Relaxed crystal structures

Sr2BN2Cl (Pnma), relaxed in r2SCAN:
{"group": "Pnma", "cell": {"a": 12.43, "b": 4.177, "c": 9.222}, "sites": [["Sr", "4c", 0.0876, 0.25, 0.1171], ["Sr", "4c", 0.1703, 0.25, 0.5596], ["B", "4c", 0.3338, 0.25, 0.3285], ["N", "4c", 0.2856, 0.25, 0.199], ["N", "4c", 0.3773, 0.25, 0.4624], ["Cl", "4c", 0.4376, 0.25, 0.8549]]}

Ca2BN2Cl (Pnma), relaxed in r2SCAN:
{"group": "Pnma", "cell": {"a": 11.639, "b": 3.889, "c": 8.989}, "sites": [["Ca", "4c", 0.0898, 0.25, 0.1091], ["Ca", "4c", 0.17, 0.25, 0.5502], ["B", "4c", 0.3346, 0.25, 0.3185], ["N", "4c", 0.2871, 0.25, 0.1837], ["N", "4c", 0.3775, 0.25, 0.4575], ["Cl", "4c", 0.4387, 0.25, 0.8471]]}
